Relaxed point defects in MgBeSi2P4 (I-4)

Each is one defect in a periodic cell, named by the atoms that it adds and removes. Nearby atoms may have rearranged, and its site needn't be the most stable one. Unless it was free, the lattice is the bulk crystal's, which may come from another functional.

Be in place of one P atom (Be7Mg6P23Si12, charge -1), loosely relaxed in r2SCAN:
48
Lattice="2.6838 -8.0515 -5.2093 2.6838 8.0515 -5.2093 8.0515 -2.6838 5.2093" pbc="T T T"
Mg 5.365 -0.003 -10.383
Be 5.44 -2.655 -7.807
Si 8.003 -0.024 -7.784
Be 6.114 0.772 -6.907
P 9.567 -1.266 -6.689
P 4.498 -0.875 -6.703
P 4.085 4.061 -6.678
P 6.628 -4.045 -6.53
Mg 7.569 2.328 -5.555
Mg 2.914 -2.498 -5.359
Si 5.338 5.287 -5.251
Si 5.384 -5.344 -5.171
Mg 8.11 -2.578 -5.177
Mg 2.718 2.657 -5.165
Si 5.567 0.204 -4.908
P 9.362 1.252 -3.931
P 6.633 4.026 -3.894
P 4.145 6.545 -3.864
P 6.629 -6.606 -3.805
P 4.087 -4.087 -3.841
P 9.52 -4.088 -3.783
P 12.005 -1.144 -3.842
P 6.658 -1.268 -3.664
P 4.066 1.238 -3.64
Be 2.684 -5.351 -2.595
Be 8.048 -5.355 -2.599
Si 10.784 -2.589 -2.615
Be 8.09 0.009 -2.561
Si 5.375 -2.737 -2.548
Be 2.647 -0.028 -2.539
Si 5.363 2.72 -2.533
P 9.344 -6.715 -1.389
P 3.903 -1.473 -1.373
P 9.28 -1.444 -1.356
P 1.447 1.442 -1.361
P 9.298 3.952 -1.421
P 6.723 -4.081 -1.322
P 6.837 1.44 -1.347
Si 8.041 -8.013 -0.053
Si 8.02 -2.742 -0.003
Mg 5.352 -0.011 0.01
Si 8.083 2.712 0.022
P 9.345 -3.946 1.347
P 6.811 -1.46 1.389
P 9.347 1.48 1.434
Si 8.016 -5.392 2.527
Be 5.382 -2.724 2.549
Si 8.062 0.013 2.621

Be in place of one P atom (Be7Mg6P23Si12, charge -3), loosely relaxed in r2SCAN:
48
Lattice="2.6838 -8.0515 -5.2093 2.6838 8.0515 -5.2093 8.0515 -2.6838 5.2093" pbc="T T T"
Mg 5.42 0.016 -10.244
Be 5.412 -2.647 -7.81
Si 7.964 0.156 -7.724
Be 6.327 1.112 -6.845
P 9.499 -1.251 -6.694
P 4.105 4.105 -6.672
P 6.613 -4.082 -6.592
P 4.144 -1.238 -6.58
Mg 7.799 2.463 -5.534
Si 5.382 -5.341 -5.178
Mg 8.061 -2.602 -5.214
Si 10.655 -0.036 -5.211
Si 5.426 0.101 -5.193
Mg 2.744 2.691 -5.19
Si 5.337 5.269 -5.172
P 9.37 1.293 -3.904
P 6.695 4.031 -3.86
P 6.646 -6.571 -3.831
P 4.131 -4.081 -3.828
P 9.491 -4.088 -3.803
P 6.6 -1.207 -3.772
P 12.001 -1.13 -3.793
P 4.197 6.544 -3.797
P 4.077 1.194 -3.731
Be 2.734 -5.293 -2.563
Be 8.059 -5.346 -2.612
Si 5.399 -2.686 -2.573
Si 10.794 -2.634 -2.597
Be 8.059 0.022 -2.618
Si 5.368 2.691 -2.599
Si 10.677 2.68 -2.609
Be 8.058 5.335 -2.597
Be 2.663 -0.006 -2.54
P 9.249 -6.801 -1.375
P 6.819 -3.982 -1.357
P 9.302 -1.39 -1.39
P 6.824 1.428 -1.365
P 3.896 -1.48 -1.347
P 1.435 1.432 -1.343
P 9.3 3.988 -1.343
Mg 10.73 -5.348 -0.017
Si 8.057 -2.682 -0.009
Mg 5.343 -0.009 0.019
Si 8.06 2.709 0.024
P 9.294 -3.912 1.408
P 6.802 -1.458 1.404
P 9.321 1.458 1.415
Si 8.048 0.007 2.637

Be in place of one P atom (Be7Mg6P23Si12, charge +2, atomic moments summing to 0.5 μB), loosely relaxed in r2SCAN:
48
Lattice="2.6838 -8.0515 -5.2093 2.6838 8.0515 -5.2093 8.0515 -2.6838 5.2093" pbc="T T T"
Be 5.461 -2.705 -7.801
Be 6.088 0.412 -7.014
P 9.573 -1.284 -6.63
P 4.4 -0.999 -6.637
P 4.045 4.106 -6.618
P 6.647 -4.042 -6.53
Mg 7.737 2.289 -5.469
Mg 2.826 -2.569 -5.283
Si 5.395 -5.358 -5.217
Mg 8.101 -2.606 -5.143
Si 5.41 0.181 -4.899
P 9.429 1.203 -3.892
P 6.663 4.023 -3.916
P 6.678 -6.555 -3.819
P 4.142 -4.111 -3.807
P 9.522 -4.081 -3.755
P 12.06 -1.231 -3.802
P 4.19 6.541 -3.831
P 6.668 -1.201 -3.705
P 4.018 1.306 -3.643
Be 2.446 -4.988 -2.885
Si 5.488 -8.099 -2.69
Be 8.074 -5.334 -2.576
Si 10.741 -2.604 -2.564
Be 2.63 -0.02 -2.55
Si 5.379 -2.677 -2.549
Be 8.083 0.022 -2.544
Si 5.381 2.731 -2.536
P 9.342 -6.724 -1.39
P 3.898 -1.427 -1.395
P 1.45 1.449 -1.374
P 6.843 1.459 -1.354
P 9.276 3.969 -1.411
P 6.717 -4.036 -1.331
P 9.249 -1.441 -1.347
Si 2.717 -2.755 -0.061
Si 8.106 -8.017 -0.037
Si 8.012 -2.732 0.023
Mg 0.052 -0.049 -0.012
Mg 5.394 -0.02 -0.011
Si 8.075 2.724 0.034
Mg 10.69 -0.002 0.052
P 9.329 -3.933 1.376
P 6.803 -1.451 1.414
P 9.332 1.509 1.447
Si 7.984 -5.352 2.533
Be 5.391 -2.738 2.529
Si 8.069 0.021 2.617

Be in place of one Si atom (Be7Mg6P24Si11, charge -2), relaxed in r2SCAN:
48
Lattice="2.6838 -8.0515 -5.2093 2.6838 8.0515 -5.2093 8.0515 -2.6838 5.2093" pbc="T T T"
Mg 5.369 -0.002 -10.415
Be 5.39 -2.715 -7.777
Be 5.363 2.687 -7.783
P 6.605 -4.156 -6.665
P 4.144 -1.27 -6.622
P 9.504 -1.261 -6.604
P 6.595 1.257 -6.574
P 4.139 4.117 -6.573
Mg 8.006 -2.738 -5.265
Si 5.378 -5.316 -5.246
Mg 2.691 -2.681 -5.21
Si 5.323 0.007 -5.169
Mg 2.73 2.63 -5.157
Si 5.422 5.359 -5.162
Mg 8 2.73 -5.141
P 6.615 -6.594 -3.836
P 9.483 -4.153 -3.849
P 4.092 -4.147 -3.801
P 6.64 -1.252 -3.823
P 11.99 -1.23 -3.807
P 4.155 1.236 -3.761
P 9.477 1.233 -3.81
P 4.11 6.607 -3.808
P 6.584 4.132 -3.744
Be 2.715 0.017 -2.651
Si 5.365 -8.041 -2.598
Be 8.049 -5.366 -2.627
Si 5.364 -2.68 -2.604
Si 10.73 -2.707 -2.608
Be 8.035 0.01 -2.57
Be 5.368 2.678 -2.599
Si 10.74 2.681 -2.586
P 6.817 1.451 -1.471
P 9.288 -6.794 -1.409
P 6.811 -3.961 -1.394
P 3.91 -1.418 -1.402
P 9.29 -1.43 -1.4
P 1.447 1.419 -1.399
P 9.284 3.942 -1.392
Mg 5.404 0.05 -0.063
Si 8.047 -8.043 0
Si 8.048 -2.686 -0.003
Si 8.038 2.616 -0.045
P 9.306 -3.918 1.398
P 6.78 -1.444 1.382
P 9.328 1.452 1.392
Be 5.347 -2.698 2.563
Si 8.07 -0.005 2.588

Be in place of one Si atom (Be7Mg6P24Si11, charge -1, atomic moments summing to 0.5 μB), loosely relaxed in r2SCAN:
48
Lattice="2.6838 -8.0515 -5.2093 2.6838 8.0515 -5.2093 8.0515 -2.6838 5.2093" pbc="T T T"
Be 5.387 -2.713 -7.789
Be 5.365 2.685 -7.794
P 6.599 -4.144 -6.648
P 4.133 -1.279 -6.635
P 9.502 -1.258 -6.602
P 6.603 1.269 -6.585
P 4.14 4.1 -6.569
Mg 8.014 -2.723 -5.256
Si 5.372 -5.323 -5.24
Si 5.329 0.003 -5.223
Mg 2.691 8.045 -5.203
Mg 2.74 2.625 -5.143
Mg 8.001 2.74 -5.14
P 6.617 -6.587 -3.829
P 9.478 -4.155 -3.842
P 4.084 -4.147 -3.805
P 6.618 -1.222 -3.808
P 11.994 -1.225 -3.81
P 9.48 1.233 -3.814
P 4.115 6.594 -3.797
P 4.194 1.192 -3.723
P 6.576 4.142 -3.724
Si 5.371 -8.038 -2.604
Be 8.047 -5.367 -2.624
Si 5.355 -2.687 -2.613
Si 10.733 -2.704 -2.625
Be 2.697 0.01 -2.645
Be 8.052 0.016 -2.586
Be 5.359 2.698 -2.615
Si 10.738 2.676 -2.587
P 6.811 1.438 -1.461
P 9.286 -6.792 -1.411
P 6.808 -3.956 -1.399
P 3.915 -1.417 -1.397
P 9.304 -1.43 -1.39
P 1.444 1.419 -1.399
P 9.289 3.945 -1.394
Si 8.042 2.63 -0.052
Si 8.052 -8.043 -0.007
Mg 10.736 -5.367 -0.003
Si 2.73 -2.694 0.029
Si 8.048 -2.689 -0.008
Mg 5.393 0.045 -0.042
P 9.305 -3.922 1.404
P 6.783 -1.454 1.385
P 9.328 1.447 1.397
Be 5.35 -2.691 2.566
Si 8.061 -0.007 2.589

Si in place of one Mg atom (Be6Mg5P24Si13, charge +1, atomic moments summing to 0.2 μB), relaxed in r2SCAN:
48
Lattice="2.6838 -8.0515 -5.2093 2.6838 8.0515 -5.2093 8.0515 -2.6838 5.2093" pbc="T T T"
Si 5.361 -0.005 -10.384
Be 5.327 -2.688 -7.825
P 6.525 -4.158 -6.635
P 4.15 -1.271 -6.617
P 9.454 -1.273 -6.65
P 6.57 1.28 -6.612
P 4.166 4.073 -6.639
Si 5.334 -5.386 -5.159
Mg 8.001 -2.712 -5.232
Si 5.359 0 -5.194
Mg 2.702 2.686 -5.202
Mg 8.047 2.695 -5.193
P 12.041 -1.289 -3.964
P 4.028 6.634 -3.953
P 6.628 -6.604 -3.815
P 4.098 -4.127 -3.805
P 9.458 -4.13 -3.814
P 6.642 -1.222 -3.811
P 4.097 1.23 -3.78
P 9.489 1.247 -3.789
P 6.626 4.16 -3.784
Si 5.323 -8.017 -2.623
Be 2.715 -5.384 -2.64
Be 8.031 -5.354 -2.605
Si 5.384 -2.678 -2.601
Si 10.753 -2.717 -2.62
Be 2.674 -0.036 -2.579
Be 8.075 0.002 -2.608
Si 5.374 2.688 -2.598
P 9.244 -6.785 -1.419
P 6.827 -3.947 -1.4
P 3.934 -1.412 -1.403
P 9.322 -1.412 -1.427
P 6.9 1.481 -1.416
P 1.347 1.312 -1.296
P 9.377 4.039 -1.298
Si 8.001 -8.032 -0.049
Mg 10.731 -5.383 -0.02
Si 2.72 -2.709 -0.046
Si 8.08 -2.687 -0.022
Mg 5.407 0.041 -0.031
Si 8.073 2.698 0.069
P 9.337 -3.906 1.385
P 6.786 -1.466 1.36
P 9.31 1.41 1.435
Si 8.115 -5.35 2.614
Be 5.387 -2.642 2.616
Si 7.981 -0.035 2.621

Si in place of one Be atom (Be5Mg6P24Si13, charge +2), relaxed in r2SCAN:
48
Lattice="2.6838 -8.0515 -5.2093 2.6838 8.0515 -5.2093 8.0515 -2.6838 5.2093" pbc="T T T"
Be 5.372 -2.7 -7.809
P 6.591 -4.107 -6.598
P 4.161 -1.252 -6.62
P 9.508 -1.262 -6.605
P 6.637 1.252 -6.554
P 4.103 4.103 -6.548
Si 5.368 -5.409 -5.249
Mg 8.045 -2.683 -5.207
Si 5.322 -0.005 -5.169
P 4.109 -4.096 -3.871
P 11.991 -1.269 -3.876
P 6.623 -6.581 -3.821
P 9.487 -4.127 -3.833
P 6.62 -1.232 -3.815
P 4.094 1.227 -3.785
P 9.477 1.2 -3.807
P 6.633 4.127 -3.773
P 4.107 6.583 -3.804
Si 5.407 -8.067 -2.647
Si 2.684 -5.368 -2.61
Be 8.054 -5.344 -2.628
Si 5.378 -2.654 -2.56
Si 10.718 -2.712 -2.573
Be 2.67 -0.008 -2.603
Be 8.037 -0.008 -2.596
Si 5.365 2.672 -2.578
P 9.278 -6.777 -1.439
P 6.822 -3.947 -1.411
P 3.895 -1.423 -1.392
P 9.276 -1.428 -1.405
P 1.439 1.417 -1.426
P 6.823 1.414 -1.395
P 9.281 3.924 -1.407
Mg 10.691 -5.327 -0.061
Mg 0.047 -0.052 -0.054
Si 8.046 -8.002 -0.043
Si 2.734 -2.682 0.044
Si 8.044 -2.684 -0.001
Mg 5.367 0.001 0.002
Si 8.056 2.674 -0.003
Mg 5.41 -5.322 0.054
Mg 10.684 -0.049 0.056
P 9.31 -3.918 1.393
P 6.787 -1.456 1.387
P 9.311 1.468 1.404
Si 8.029 -5.36 2.565
Be 5.385 -2.679 2.604
Si 8.047 0.001 2.582

Si in place of one Be atom (Be5Mg6P24Si13, charge +1, atomic moments summing to 0.3 μB), loosely relaxed in r2SCAN:
48
Lattice="2.6838 -8.0515 -5.2093 2.6838 8.0515 -5.2093 8.0515 -2.6838 5.2093" pbc="T T T"
Be 5.374 -2.699 -7.804
Si 8.133 -0.088 -7.816
Si 5.376 2.683 -7.712
P 6.59 -4.115 -6.59
P 4.151 -1.263 -6.606
P 9.57 -1.325 -6.599
P 6.686 1.18 -6.61
P 4.042 4.167 -6.612
Si 5.371 -5.422 -5.222
Mg 8.054 -2.685 -5.208
Si 5.351 -0.002 -5.191
Si 5.377 5.359 -5.201
P 6.626 -6.612 -3.802
P 4.096 -4.131 -3.847
P 9.478 -4.128 -3.808
P 6.624 -1.232 -3.814
P 12.022 -1.247 -3.839
P 4.104 1.233 -3.807
P 9.472 1.222 -3.818
P 6.625 4.127 -3.816
P 4.115 6.572 -3.806
Be 8.047 -5.358 -2.612
Si 5.372 -2.665 -2.574
Si 10.729 -2.699 -2.573
Be 2.672 0 -2.615
Be 8.049 0.005 -2.605
Si 5.371 2.682 -2.594
Si 10.652 2.753 -2.614
P 9.28 -6.786 -1.424
P 6.82 -3.942 -1.409
P 3.892 -1.427 -1.403
P 9.281 -1.417 -1.408
P 1.444 1.419 -1.425
P 6.828 1.425 -1.4
P 9.227 3.998 -1.402
Si 8.056 -8.024 -0.021
Mg 5.383 -5.352 0.011
Mg 10.685 -5.34 -0.023
Si 8.05 -2.674 -0.007
Mg 0.047 -0.041 -0.031
Mg 5.364 0.004 -0.012
Mg 10.711 -0.017 0.025
Si 8.048 2.7 -0.002
P 9.29 -3.905 1.397
P 6.786 -1.449 1.374
P 9.315 1.472 1.393
Be 5.379 -2.68 2.579
Si 8.049 0.003 2.577

Si in place of one Mg atom (Be12Mg11P48Si25, charge +2), relaxed in r2SCAN:
96
Lattice="-8.0515 -8.0515 -5.2093 8.0515 -8.0515 -5.2093 5.3677 -5.3677 10.4187" pbc="T T T"
P -1.33 -14.738 -9.116
Be 0.045 -13.417 -7.81
P 1.232 -14.811 -6.576
P -1.231 -12.027 -6.61
P 4.211 -11.91 -6.609
Si -0.009 -16.084 -5.187
Mg -2.723 -13.369 -5.17
Mg 2.738 -13.367 -5.219
Si 0.008 -10.759 -5.211
Mg -2.681 -8.061 -5.206
Mg 2.661 -8.038 -5.199
Si 8.048 -8.05 -5.205
Si 5.39 -10.701 -5.133
P 1.249 -17.321 -3.801
P 4.098 -14.87 -3.81
P 1.263 -11.98 -3.809
P 6.63 -11.979 -3.791
P -4.195 -11.896 -3.805
P -1.263 -9.523 -3.823
P 4.084 -9.496 -3.791
P -4.085 -6.59 -3.787
P 1.236 -6.593 -3.803
Be 2.664 -16.08 -2.609
Si -0.012 -13.426 -2.604
Si 5.352 -13.428 -2.578
Be 2.664 -10.752 -2.588
Be -2.702 -10.725 -2.622
Be 8.005 -10.726 -2.608
Si -0.01 -8.067 -2.606
Si 5.378 -8.102 -2.586
Si -5.381 -7.989 -2.588
Be -2.657 -5.35 -2.572
Be 2.697 -5.405 -2.622
P 3.917 -17.505 -1.408
P 1.438 -14.684 -1.385
P 6.834 -14.675 -1.39
P -1.479 -12.156 -1.418
P 3.896 -12.162 -1.379
P -3.958 -9.324 -1.42
P 1.457 -9.309 -1.399
P 6.832 -9.317 -1.372
P -1.467 -6.821 -1.385
P 3.948 -6.783 -1.403
P 1.447 -3.971 -1.423
Si 2.708 -18.809 -0.069
Si 2.65 -2.67 -0.075
Mg 5.375 -16.085 0.008
Si 2.658 -13.427 0.013
Si 8.054 -13.392 0.002
Mg -0.006 -10.743 -0.026
Mg 5.35 -10.742 0.019
Mg 10.711 -10.729 0.012
Si -2.721 -8.073 0.002
Si 2.696 -8.059 -0.007
Mg -0.015 -5.386 -0.003
P 1.331 -1.355 1.298
P 6.795 -17.533 1.426
P -1.404 -14.653 1.369
P 3.942 -14.641 1.403
P 9.337 -14.636 1.392
P 1.388 -12.191 1.411
P 6.783 -12.187 1.409
P -1.437 -9.318 1.4
P 3.926 -9.289 1.412
P 1.417 -6.832 1.387
P 6.762 -6.808 1.398
Si 2.712 -16.121 2.595
Si 8.066 -16.06 2.617
Be -0.007 -13.463 2.606
Be 5.36 -13.41 2.621
Be 10.733 -13.377 2.604
Si 2.668 -10.753 2.609
Si -2.744 -10.745 2.59
Si 8.029 -10.72 2.605
Be -0.024 -8.058 2.598
Be 5.352 -8.05 2.607
Si 2.652 -5.364 2.599
P 1.241 -14.849 3.789
P 6.589 -14.838 3.821
P 4.128 -11.982 3.835
P 9.488 -12.003 3.8
P 1.142 -9.548 3.794
P 6.588 -9.46 3.824
P 4.107 -6.631 3.803
P 1.219 -4.077 3.795
P -1.33 -12.088 3.915
Si 5.359 -10.711 5.223
Mg 2.625 -8.082 5.161
Mg 8.096 -8.106 5.227
Si 5.36 -5.38 5.183
Si -0.023 -10.757 5.281
P 9.545 -9.583 6.618
P 4.082 -9.463 6.619
P 4.095 -4.156 6.59
Si 5.416 -8.042 7.794
P 4.009 -6.696 9.12

Mg in place of one Si atom (Be12Mg13P48Si23, charge -2), relaxed in r2SCAN:
96
Lattice="-8.0515 -8.0515 -5.2093 8.0515 -8.0515 -5.2093 5.3677 -5.3677 10.4187" pbc="T T T"
P -1.39 -14.628 -9.016
Be 0.008 -13.397 -7.787
P 1.196 -14.839 -6.575
P -1.188 -11.97 -6.564
P 4.153 -12.003 -6.627
Mg 2.669 -13.388 -5.201
Si -5.356 -10.734 -5.223
Si 0.096 -10.689 -5.209
Si 5.378 -10.744 -5.225
Mg -2.674 -8.051 -5.203
Mg 2.692 -8.054 -5.186
P 1.399 -11.811 -3.873
P 1.267 -17.336 -3.816
P 4.11 -14.87 -3.82
P -4.097 -11.967 -3.838
P 6.637 -11.99 -3.846
P -1.248 -9.507 -3.821
P 4.162 -9.478 -3.819
P -4.113 -6.594 -3.812
P 1.254 -6.596 -3.811
Be 8.061 -10.758 -2.654
Be 2.738 -16.14 -2.581
Mg -0.002 -13.42 -2.611
Si 5.37 -13.417 -2.614
Be -2.728 -10.7 -2.581
Be 2.732 -10.684 -2.634
Si -0.006 -8.058 -2.611
Si -5.401 -8.019 -2.591
Si 5.411 -8.042 -2.609
Be -2.672 -5.363 -2.622
Be 2.694 -5.376 -2.61
P 6.852 -9.362 -1.46
P 3.96 -17.554 -1.392
P 6.832 -14.671 -1.398
P 3.925 -12.17 -1.397
P -3.949 -9.274 -1.401
P 1.45 -9.315 -1.397
P -1.454 -6.795 -1.404
P 3.914 -6.799 -1.412
P 1.459 -3.93 -1.417
P 1.612 -14.808 -1.342
P -1.612 -12.034 -1.331
Si 2.701 -18.775 0.014
Mg 0.044 -16.082 -0.004
Mg 5.373 -16.093 0.004
Si 2.733 -13.505 -0.008
Si 8.064 -13.401 -0.01
Si -2.735 -13.347 -0.005
Mg -0.026 -10.76 -0.015
Mg -5.358 -10.737 0.006
Mg 5.374 -10.719 -0.032
Si 2.68 -8.06 -0.009
Si 7.987 -8.095 -0.001
Si -2.685 -8.048 0.001
Mg 0.018 -5.376 -0.031
Mg 5.4 -5.4 -0.002
P 6.665 -6.981 1.323
P 6.801 -17.552 1.401
P -1.44 -14.625 1.354
P 4.009 -14.637 1.448
P 9.322 -14.638 1.39
P 1.428 -12.24 1.354
P 6.809 -12.154 1.379
P -1.416 -9.275 1.404
P 3.907 -9.329 1.387
P 1.427 -6.819 1.388
P 1.433 -1.451 1.382
Si 2.728 -16.107 2.619
Si 8.063 -16.087 2.602
Be 0.013 -13.444 2.574
Be 5.405 -13.385 2.595
Be 10.713 -13.409 2.641
Si -2.668 -10.759 2.603
Si 2.651 -10.774 2.578
Si 8.065 -10.717 2.612
Be 5.332 -8.108 2.561
Be 0 -8.048 2.605
Si 2.699 -5.369 2.591
P 1.248 -14.845 3.801
P 6.624 -14.782 3.771
P -1.205 -12.02 3.797
P 4.14 -11.995 3.804
P 9.499 -11.98 3.846
P 1.224 -9.489 3.805
P 6.603 -9.462 3.82
P 4.141 -6.626 3.8
P 1.244 -4.1 3.791
Mg -2.68 -13.417 5.202
Si -0.005 -10.741 5.205
Si 5.375 -10.733 5.196
Mg 2.682 -8.046 5.184
P 4.112 -9.497 6.59
P 9.491 -9.506 6.629
P 4.057 -4.145 6.661
Si 5.378 -8.032 7.785
P 3.919 -6.793 9.015
